Relaxed structures from a DFT study of the aqueous cleavage of the P-O bond of PO(OH)2-OSi(OH)3 (a cluster model of phosphosilicate glass) by water (helped by H3PO4); 3 further explicit waters

They can include metastable forms and fragments. Learned potentials proposed many of the starting structures.

The reactants' complex (16 H, 15 O, 2 P and 1 Si atoms, singlet), relaxed in B3LYP-D4 in a continuum of water:
34
pbc="F F F"
O 1.152 0.636 1.759
P 0.264 1.719 1.212
O 0.684 3.049 1.98
O 0.291 1.951 -0.284
O -1.225 1.449 1.66
Si -2.789 1.089 1.255
O -2.957 -0.522 1.225
O -3.197 1.818 -0.144
O -3.773 1.755 2.362
O 3.466 -0.053 0.343
O -1.774 -1.74 -2.828
P -0.82 -1.083 -1.738
O -1.244 0.451 -1.781
O -1.223 -1.709 -0.422
O 0.636 -1.22 -2.114
O 2.342 -2.516 -0.391
O 0.577 -1.832 1.373
O 2.165 0.81 -1.656
H 0.252 3.859 1.655
H 1.497 1.387 -1.153
H -2.36 -1.029 0.612
H -2.812 1.432 -0.952
H -3.667 1.529 3.298
H 3.315 -1.012 0.203
H 2.76 0.213 0.978
H -1.593 -1.474 -3.746
H -0.635 1.059 -1.255
H -0.2 -1.8 0.696
H 1.77 -2.195 -1.132
H 2.549 -3.446 -0.573
H 1.345 -2.19 0.811
H 0.801 -0.851 1.574
H 2.798 0.472 -0.902
H 1.607 -0.005 -1.923

The products' complex (16 H, 15 O, 2 P and 1 Si atoms, singlet), relaxed in B3LYP-D4 in a continuum of water:
34
pbc="F F F"
O -0.819 -2.713 0.367
P -1.555 -2.655 -0.937
O -0.612 -2.468 -2.16
O -2.666 -1.549 -0.927
O -1.456 -0.963 2.338
Si -1.269 0.566 1.811
O -1.763 0.593 0.239
O 0.242 1.162 1.959
O -2.145 1.564 2.761
O 0.818 3.787 1.416
O 2.244 0.368 0.35
P 2.153 -0.887 -0.486
O 1.243 -0.8 -1.694
O 3.653 -1.207 -0.92
O 1.751 -2.128 0.407
O 1.79 2.668 -0.662
O -0.217 1.461 -1.765
O -2.31 -3.976 -1.341
H 0.167 -1.809 -2
H -2.381 -0.688 -0.472
H -1.22 1.029 -0.474
H 0.979 0.797 1.399
H -3.081 1.367 2.912
H 0.772 -2.356 0.414
H 1.466 4.179 2.022
H -1.246 -1.68 1.69
H 0.562 2.922 1.818
H 3.749 -1.968 -1.519
H 1.447 3.212 0.145
H 0.971 2.389 -1.189
H 0.284 0.609 -1.876
H -0.63 1.662 -2.619
H 2.098 1.768 -0.27
H -3.021 -4.257 -0.738

An intermediate (16 H, 15 O, 2 P and 1 Si atoms, singlet), relaxed in B3LYP-D4 in a continuum of water:
34
pbc="F F F"
O -3.286 0.897 -0.481
P -2.022 -0.156 -0.239
O -1.296 0.279 -1.562
O -2.985 -1.425 -0.183
O -1.575 0.465 1.141
Si -1.56 2.014 1.774
O -0.828 2.969 0.675
O -0.789 1.921 3.192
O -3.061 2.544 2.088
O 1.242 0.12 -2.062
O 1.546 1.561 0.163
P 2.06 0.612 1.349
O 1.562 -0.793 1.094
O 3.662 0.619 1.248
O 1.72 1.277 2.642
O -0.028 -3.129 -1.705
O 2.432 -2.111 -1.129
O -0.716 -1.42 0.103
H -0.322 0.067 -1.722
H -3.903 -1.177 -0.393
H 0.053 2.648 0.378
H 0.178 1.682 3.106
H -3.723 2.414 1.39
H 1.766 -0.707 -1.906
H 0.17 -1.094 0.497
H -3.147 1.497 -1.23
H 1.478 0.451 -2.943
H 4.018 0.106 0.502
H -0.184 -4.049 -1.441
H 0.941 -2.981 -1.595
H 3.368 -2.355 -1.181
H 2.28 -1.734 -0.228
H 1.472 1.094 -0.719
H -0.522 -2.107 -0.625

An intermediate (16 H, 15 O, 2 P and 1 Si atoms, singlet), relaxed in B3LYP-D4 in a continuum of water:
34
pbc="F F F"
O -2.946 -1.1 0.219
P -1.494 -1.796 0.302
O -0.549 -1.739 -0.975
O -2.065 -3.305 -0.127
O -0.888 -0.252 0.861
Si -1.571 1.229 1.096
O -2.024 1.956 -0.278
O -0.414 2.168 1.794
O -2.836 1.15 2.127
O 2.057 -3.198 -0.978
O 3.148 1.438 -0.31
P 2.313 0.129 -0.398
O 1.189 0.174 -1.391
O 3.39 -0.96 -0.711
O 1.754 -0.194 1.042
O 1.543 3.382 0.128
O -0.03 2.501 -1.986
O -0.991 -2.456 1.674
H 0.016 -0.917 -1.108
H -2.248 -3.37 -1.077
H -1.338 2.177 -0.964
H -0.014 1.875 2.628
H -3.495 0.462 1.946
H 0.754 -0.229 1.073
H 2.149 -3.786 -0.211
H -3.652 -1.729 -0.01
H 1.125 -2.904 -0.961
H 2.963 -1.877 -0.818
H 0.922 3.037 0.808
H 1.014 3.332 -0.7
H -0.173 2.693 -2.925
H 0.45 1.637 -1.938
H 2.558 2.268 -0.111
H -0.617 -1.796 2.28
